Relaxed structures from a DFT study of In on Si's site at the stacking fault on (001) in TiSi2 (Fddd)

They can include metastable forms and reference structures, such as a clean host or a free molecule. Learned potentials proposed many of the starting structures, and made any amorphous part.

A guest at one site (InSi71Ti36), relaxed in r2SCAN:
108
Lattice="7.1151 4.1322 0 -7.1573 4.1322 0 -1.1788 -2.0661 25.6527" pbc="T T T"
Si 1.159 0.674 1.021
Ti -1.2 2.067 1.024
Ti 3.557 2.067 1.024
Si -3.562 3.456 1.022
Si 1.196 3.456 1.021
Si 5.952 3.458 1.022
Si -1.241 4.807 1.022
Si 3.517 4.807 1.023
Ti 1.158 6.199 1.025
Si 0.014 1.39 3.148
Si -2.418 2.741 3.149
Si 2.342 2.741 3.15
Ti -4.782 4.13 3.146
Ti -0.024 4.131 3.144
Ti 4.733 4.13 3.146
Si -2.386 5.523 3.149
Si 2.372 5.521 3.15
Si -0.06 6.872 3.15
Ti -0.002 0.001 5.272
Si -2.364 1.387 5.271
Si 2.395 1.386 5.271
Si -4.798 2.742 5.271
Si -0.042 2.741 5.268
Si 4.716 2.741 5.272
Ti -2.4 4.132 5.273
Ti 2.357 4.132 5.276
Si -0.005 5.518 5.272
Si -1.229 0.677 7.403
Ti -3.583 2.059 7.385
Ti 1.176 2.07 7.381
Si -1.173 3.45 7.397
Si -5.93 3.459 7.398
Si 3.587 3.457 7.403
Si -3.627 4.803 7.4
Si 1.126 4.803 7.41
Ti -1.223 6.196 7.387
Si 1.136 0.701 9.512
Ti 3.553 2.063 9.54
Si -3.54 3.435 9.521
Si 1.214 3.434 9.55
Si 5.952 3.438 9.536
Si -1.221 4.811 9.527
Si 3.509 4.817 9.545
Ti 1.168 6.205 9.549
Ti -1.202 2.068 9.556
Ti -4.821 4.101 11.576
Si -2.307 5.511 11.615
Si 0.021 1.325 11.695
Si -2.427 2.813 11.713
Si 2.355 2.768 11.714
Ti -0.011 4.115 11.678
Ti 4.741 4.143 11.675
Si 2.371 5.45 11.696
Si -0.053 6.944 11.679
Si -5.955 3.367 13.837
Si -1.206 0.748 13.855
Ti -3.577 1.996 13.882
Ti 1.126 2.105 13.9
Si -1.179 3.383 13.887
Si 3.59 3.481 13.861
In -3.6 4.836 13.853
Si 1.139 4.872 13.861
Ti -1.161 6.239 13.876
Ti -0.006 -0.007 16.008
Si -2.339 1.38 16.027
Si -4.787 2.776 16.011
Si -0.052 2.76 16.042
Si 4.717 2.75 15.999
Ti 2.361 4.14 16.007
Si 0.02 5.508 16.024
Si 2.319 1.416 16.111
Ti -2.349 4.113 16.112
Ti -2.378 -0.004 18.174
Si -4.734 1.392 18.155
Si 0.025 1.384 18.169
Si -7.186 2.74 18.157
Si -2.433 2.723 18.193
Si 2.33 2.759 18.178
Ti -4.775 4.128 18.196
Ti -0.034 4.132 18.186
Si -2.385 5.534 18.184
Si -1.161 -0.677 20.297
Si -3.598 0.677 20.297
Si 1.158 0.678 20.3
Ti -5.959 2.066 20.293
Ti -1.2 2.063 20.306
Ti 3.553 2.067 20.302
Si -3.558 3.457 20.308
Si 1.189 3.461 20.303
Si -1.242 4.813 20.305
Si -1.218 0.674 22.425
Ti -3.577 2.065 22.427
Ti 1.178 2.067 22.426
Si -5.942 3.456 22.422
Si -1.187 3.458 22.425
Si 3.573 3.458 22.424
Si -3.616 4.808 22.427
Si 1.142 4.81 22.422
Ti -1.221 6.201 22.428
Ti -0.001 -0.002 24.548
Ti -2.403 4.131 24.55
Ti 2.355 4.131 24.549
Si -2.362 1.391 24.551
Si 2.395 1.392 24.551
Si -4.797 2.741 24.55
Si -0.04 2.74 24.551
Si 4.717 2.741 24.552
Si -0.004 5.523 24.551

A guest at one site (InSi71Ti36), relaxed in r2SCAN:
108
Lattice="7.1151 4.1322 0 -7.1573 4.1322 0 -1.1788 -2.0661 25.6527" pbc="T T T"
Si 1.163 0.674 1.027
Ti -1.197 2.066 1.031
Ti 3.56 2.066 1.031
Si -3.559 3.456 1.029
Si 1.199 3.456 1.028
Si 5.954 3.456 1.028
Si -1.238 4.806 1.028
Si 3.52 4.806 1.029
Ti 1.16 6.198 1.031
Si 0.016 1.386 3.155
Si -2.415 2.738 3.155
Si 2.342 2.738 3.156
Ti -4.78 4.126 3.152
Ti -0.023 4.128 3.151
Ti 4.735 4.127 3.153
Si -2.384 5.519 3.155
Si 2.373 5.518 3.156
Si -0.058 6.869 3.156
Ti 0.001 -0.004 5.281
Si -2.362 1.383 5.278
Si 2.396 1.383 5.276
Si -4.796 2.738 5.279
Si -0.04 2.738 5.274
Si 4.717 2.737 5.278
Ti -2.4 4.129 5.278
Ti 2.358 4.129 5.282
Si -0.005 5.515 5.277
Si -1.231 0.666 7.407
Ti -3.58 2.059 7.393
Ti 1.176 2.058 7.386
Si -5.928 3.45 7.409
Si -1.171 3.451 7.402
Si 3.586 3.452 7.409
Si -3.631 4.799 7.405
Si 1.127 4.8 7.411
Ti -1.225 6.19 7.392
Si 1.151 0.688 9.533
Ti -1.205 2.061 9.542
Ti 3.562 2.06 9.547
Si -3.551 3.434 9.541
Si 1.205 3.428 9.536
Si 5.964 3.43 9.547
Si -1.241 4.809 9.537
Si 3.509 4.817 9.546
Ti 1.158 6.193 9.558
Si -0.001 1.319 11.665
Si -2.423 2.788 11.687
Si 2.358 2.789 11.671
Ti -4.786 4.126 11.652
Ti -0.017 4.113 11.664
Ti 4.731 4.124 11.675
Si -2.371 5.469 11.682
Si 2.372 5.464 11.702
Si -0.057 6.926 11.702
Si -1.223 0.747 13.843
Ti 1.131 2.11 13.768
Si -1.193 3.397 13.828
Si -3.549 4.812 13.753
Si 1.127 4.88 13.844
Ti -3.589 2.061 13.877
Si -5.942 3.425 13.861
Si 3.555 3.4 13.873
Ti -1.224 6.209 13.878
Ti -0.064 -0.031 16.004
Si -2.346 1.391 16.012
In 2.381 1.384 16.009
Si -4.826 2.738 16.036
Si -0.07 2.767 15.979
Si 4.762 2.818 16.013
Ti -2.348 4.104 15.986
Ti 2.352 4.204 16.01
Si 0.009 5.513 16.008
Si 0.052 1.394 18.143
Si -2.405 5.524 18.14
Ti -2.364 0.015 18.177
Si -4.718 1.401 18.181
Si -7.193 2.733 18.167
Si -2.436 2.742 18.164
Si 2.33 2.833 18.244
Ti -0.034 4.136 18.173
Ti -4.777 4.087 18.269
Si -1.157 -0.674 20.296
Si -3.586 0.678 20.308
Si 1.16 0.692 20.32
Ti -5.95 2.076 20.302
Ti -1.192 2.068 20.293
Ti 3.561 2.064 20.308
Si -3.54 3.454 20.328
Si 1.176 3.469 20.318
Si -1.238 4.822 20.29
Si -1.213 0.679 22.426
Ti -3.571 2.067 22.439
Ti 1.182 2.072 22.438
Si -5.938 3.462 22.432
Si -1.181 3.462 22.423
Si 3.577 3.459 22.428
Si -3.614 4.808 22.436
Si 1.146 4.818 22.432
Ti -1.217 6.202 22.429
Ti 0.001 0 24.555
Si -2.358 1.391 24.558
Si 2.399 1.391 24.56
Si -4.794 2.743 24.558
Si -0.039 2.741 24.558
Si 4.722 2.741 24.557
Ti -2.398 4.131 24.556
Ti 2.358 4.131 24.554
Si -0.002 5.524 24.558

A guest at one site (InSi71Ti36), relaxed in r2SCAN:
108
Lattice="7.1151 4.1322 0 -7.1573 4.1322 0 -1.1788 -2.0661 25.6527" pbc="T T T"
Si 1.158 0.672 1.037
Ti -1.201 2.066 1.036
Ti 3.556 2.066 1.037
Si -3.565 3.456 1.036
Si 1.195 3.457 1.035
Si 5.952 3.454 1.033
Si -1.241 4.808 1.034
Si 3.515 4.804 1.035
Ti 1.157 6.197 1.037
Si 0.013 1.389 3.162
Si -2.418 2.739 3.162
Si 2.339 2.74 3.162
Ti -4.783 4.129 3.159
Ti -0.025 4.129 3.159
Ti 4.733 4.129 3.158
Si -2.387 5.52 3.161
Si 2.371 5.521 3.162
Si -0.06 6.872 3.162
Ti -0.001 -0.001 5.287
Si -2.363 1.386 5.283
Si 2.394 1.386 5.284
Si -4.799 2.74 5.284
Si -0.041 2.74 5.284
Si 4.716 2.74 5.283
Ti -2.4 4.131 5.287
Ti 2.357 4.131 5.286
Si -0.005 5.518 5.283
Si -1.231 0.672 7.414
Ti -3.582 2.063 7.396
Ti 1.176 2.062 7.397
Si -5.928 3.456 7.413
Si -1.171 3.455 7.414
Si 3.586 3.455 7.412
Si -3.631 4.805 7.414
Si 1.127 4.804 7.414
Ti -1.224 6.195 7.396
Si 1.154 0.689 9.546
Si -3.55 3.436 9.545
Si 1.207 3.437 9.547
Si 5.964 3.436 9.544
Si -1.247 4.821 9.547
Si 3.511 4.821 9.543
Ti -1.199 2.066 9.556
Ti 3.559 2.066 9.557
Ti 1.162 6.196 9.556
Si 0.017 1.334 11.688
Si -2.416 2.8 11.693
Si 2.346 2.803 11.697
Ti -4.774 4.134 11.666
Ti -0.02 4.13 11.668
Ti 4.733 4.127 11.662
Si -2.384 5.464 11.693
Si 2.382 5.467 11.688
Si -0.051 6.93 11.687
Si -1.238 0.748 13.81
Si -5.934 3.394 13.823
Si -1.192 3.414 13.839
Si -3.612 4.874 13.845
Si 1.164 4.853 13.824
Ti -1.223 6.211 13.85
Ti -3.583 2.076 13.874
Ti 1.178 2.059 13.864
Si 3.577 3.396 13.852
Ti 0.001 0.062 15.882
Si 0.009 5.42 15.909
Si -2.341 1.385 15.994
Si 2.415 1.391 15.996
Si -4.823 2.773 16.015
Si -0.05 2.757 15.984
Si 4.741 2.775 16.012
Ti -2.406 4.132 15.995
Ti 2.374 4.14 15.992
Si 0.05 1.414 18.123
Si -2.427 2.734 18.15
Si 2.327 2.746 18.148
In -7.162 2.753 18.138
Ti -2.427 0.034 18.179
Si -4.706 1.402 18.175
Ti -0.018 4.073 18.157
Ti -4.71 4.175 18.167
Si -2.424 5.492 18.151
Si -3.598 0.677 20.316
Si 1.155 0.656 20.278
Ti -1.188 2.074 20.29
Ti 3.552 2.061 20.289
Si -3.546 3.457 20.302
Si 1.207 3.458 20.301
Si -1.214 4.835 20.281
Si -1.23 -0.632 20.384
Ti -5.914 2.041 20.389
Si -1.216 0.696 22.445
Ti -3.59 2.064 22.438
Ti 1.176 2.059 22.425
Si 3.57 3.448 22.434
Si -5.952 3.464 22.448
Si -1.19 3.459 22.418
Si -3.617 4.806 22.423
Ti -1.219 6.192 22.447
Si 1.137 4.786 22.456
Ti -0.006 -0.001 24.567
Si -2.369 1.394 24.565
Si 2.393 1.39 24.559
Si -4.8 2.741 24.566
Si -0.043 2.74 24.557
Si 4.716 2.739 24.562
Ti -2.402 4.131 24.555
Ti 2.357 4.126 24.567
Si 0 5.522 24.57

A guest at one site (InSi71Ti36), relaxed in r2SCAN:
108
Lattice="7.1151 4.1322 0 -7.1573 4.1322 0 -1.1788 -2.0661 25.6527" pbc="T T T"
Si 1.161 0.674 1.032
Ti -1.201 2.06 1.035
Si 1.196 3.449 1.043
Si -3.566 3.46 1.027
Ti 1.148 6.197 1.045
Ti 3.562 2.061 1.056
Si 5.945 3.465 1.059
Si -1.242 4.787 1.066
Si 3.52 4.83 1.055
Si 0.014 1.389 3.169
Si -2.418 2.74 3.167
Si 2.34 2.738 3.172
Ti -4.78 4.13 3.164
Ti -0.021 4.125 3.176
Ti 4.732 4.13 3.176
Si -2.381 5.52 3.181
Si 2.365 5.524 3.175
Si -0.061 6.872 3.175
Ti -0.001 -0.001 5.299
Si -2.362 1.387 5.295
Si 2.396 1.384 5.293
Si -4.797 2.742 5.294
Si -0.042 2.738 5.296
Si 4.717 2.738 5.298
Ti -2.4 4.129 5.3
Ti 2.358 4.131 5.297
Si -0.007 5.517 5.296
Si -1.231 0.67 7.426
Ti -3.582 2.061 7.409
Ti 1.176 2.06 7.408
Si -5.929 3.453 7.424
Si -1.171 3.454 7.426
Si 3.586 3.454 7.426
Si -3.631 4.803 7.426
Si 1.127 4.801 7.426
Ti -1.224 6.193 7.409
Si 1.153 0.687 9.558
Ti -1.198 2.063 9.568
Ti 3.559 2.063 9.569
Si -3.551 3.434 9.557
Si 1.206 3.434 9.557
Si 5.964 3.435 9.557
Si -1.247 4.819 9.558
Si 3.511 4.818 9.558
Ti 1.16 6.195 9.569
Si 0.017 1.329 11.704
Si -2.414 2.8 11.703
Si 2.343 2.799 11.702
Ti -4.778 4.128 11.678
Ti -0.021 4.128 11.678
Ti 4.737 4.128 11.679
Si -2.383 5.461 11.704
Si 2.374 5.461 11.705
Si -0.057 6.931 11.702
Si -1.216 0.735 13.846
Si -5.947 3.4 13.849
Si -1.185 3.398 13.848
Si 3.57 3.399 13.847
Si -3.619 4.868 13.844
Si 1.137 4.87 13.844
Ti -3.581 2.069 13.873
Ti 1.175 2.071 13.871
Ti -1.223 6.201 13.872
Ti -0.002 0.003 15.988
Si -2.355 1.372 15.991
Si 2.403 1.381 15.985
Si -4.808 2.762 15.994
Si -0.051 2.762 15.999
Si 4.708 2.763 15.991
Ti -2.403 4.132 15.975
Ti 2.352 4.139 15.974
Si 0.002 5.509 15.996
Ti -2.384 -0.004 18.145
Si -4.734 1.399 18.126
Si 0.03 1.39 18.144
Si -7.186 2.744 18.139
Si -2.409 2.734 18.115
Si 2.306 2.751 18.104
Ti -4.78 4.143 18.134
Si -2.366 5.515 18.11
Ti -0.027 4.138 18.156
Ti 3.561 2.122 20.168
Si -3.554 3.374 20.185
Si -1.151 -0.662 20.269
Si -3.598 0.68 20.255
Si 1.197 0.691 20.288
Ti -5.964 2.065 20.275
Ti -1.185 2.074 20.274
Si 1.208 3.465 20.269
Si -1.257 4.819 20.292
Si -1.22 0.681 22.411
Ti -3.574 2.01 22.403
Ti 1.13 2.1 22.428
Si -5.992 3.429 22.412
Si -1.158 3.465 22.44
Si 3.592 3.478 22.384
In -3.602 4.818 22.411
Si 1.143 4.804 22.414
Ti -1.154 6.239 22.416
Ti -0.005 -0.004 24.549
Si 4.715 2.721 24.539
Si -4.771 2.766 24.541
Si -2.349 1.397 24.561
Si 2.328 1.439 24.644
Si -0.041 2.739 24.575
Ti 2.371 4.142 24.551
Si 0.013 5.526 24.562
Ti -2.352 4.107 24.653

A guest at one site (InSi71Ti36), relaxed in r2SCAN:
108
Lattice="7.1151 4.1322 0 -7.1573 4.1322 0 -1.1788 -2.0661 25.6527" pbc="T T T"
Si 1.151 0.662 1.038
Ti -1.194 2.069 1.031
Si 5.92 3.446 1.018
Si 1.215 3.45 1.015
Si -1.25 4.8 1.037
Ti 1.143 6.192 1.033
Ti 3.555 2.011 1.135
Si -3.558 3.458 1.052
Si 3.511 4.89 1.122
Si 0.014 1.388 3.166
Si -2.41 2.736 3.178
Si 2.338 2.751 3.193
Ti -4.774 4.137 3.173
Ti -0.017 4.128 3.162
Ti 4.737 4.123 3.183
Si -2.366 5.514 3.2
Si 2.352 5.53 3.188
Si -0.06 6.877 3.161
Ti -0.001 -0.002 5.298
Si -2.361 1.385 5.299
Si 2.396 1.388 5.303
Si -4.798 2.748 5.303
Si -0.039 2.741 5.297
Si 4.715 2.736 5.309
Ti -2.397 4.127 5.311
Ti 2.358 4.134 5.31
Si -0.003 5.519 5.294
Si -1.229 0.671 7.431
Ti -3.581 2.062 7.413
Ti 1.176 2.063 7.414
Si -5.93 3.455 7.43
Si -1.169 3.454 7.433
Si 3.588 3.454 7.434
Si -3.629 4.806 7.434
Si 1.125 4.803 7.432
Ti -1.221 6.193 7.415
Si 1.155 0.688 9.563
Ti -1.197 2.063 9.575
Ti 3.561 2.064 9.575
Si -3.549 3.435 9.563
Si 1.208 3.436 9.563
Si 5.964 3.436 9.563
Si -1.245 4.82 9.564
Si 3.513 4.82 9.564
Ti 1.161 6.197 9.575
Si 0.018 1.33 11.71
Si -2.412 2.801 11.708
Si 2.345 2.8 11.708
Ti -4.776 4.13 11.684
Ti -0.019 4.129 11.684
Ti 4.739 4.13 11.685
Si -2.381 5.462 11.711
Si 2.376 5.463 11.711
Si -0.055 6.932 11.708
Si -1.216 0.737 13.853
Ti -3.579 2.069 13.878
Ti 1.179 2.07 13.877
Si -5.943 3.4 13.854
Si -1.186 3.401 13.854
Si 3.572 3.398 13.854
Si -3.615 4.869 13.851
Si 1.141 4.869 13.851
Ti -1.222 6.203 13.878
Ti 0 0.003 15.987
Si -2.354 1.376 15.999
Si 2.405 1.381 15.995
Si -4.806 2.762 15.999
Si -0.045 2.764 15.997
Si 4.709 2.765 16.001
Ti -2.401 4.135 15.989
Ti 2.356 4.137 15.986
Si 0.006 5.513 15.996
Si -4.723 1.396 18.136
Si 0.033 1.395 18.128
Si -7.185 2.745 18.135
Si -2.421 2.74 18.129
Si 2.324 2.745 18.123
Ti -4.773 4.136 18.142
Ti -0.021 4.142 18.141
Si -2.367 5.529 18.132
Ti -2.377 0.004 18.154
Si 1.172 0.673 20.248
Ti 3.554 2.074 20.249
Si 1.202 3.479 20.24
Si -1.159 -0.674 20.275
Si -3.59 0.678 20.28
Ti -5.955 2.075 20.271
Ti -1.189 2.069 20.261
Si -3.562 3.435 20.252
Si -1.236 4.821 20.263
Ti 1.132 2.094 22.305
Si -3.545 4.765 22.313
Si -1.23 0.676 22.396
Ti -3.59 2.059 22.408
Si 3.549 3.434 22.416
Si -5.937 3.479 22.418
Si -1.181 3.461 22.381
Si 1.131 4.804 22.397
Ti -1.215 6.205 22.41
Ti -0.066 -0.039 24.543
Si -2.361 1.397 24.544
In 2.382 1.383 24.545
Si -0.063 2.736 24.518
Si 4.77 2.772 24.546
Ti -2.35 4.1 24.529
Si 0.002 5.52 24.547
Si -4.815 2.722 24.572
Ti 2.355 4.191 24.555
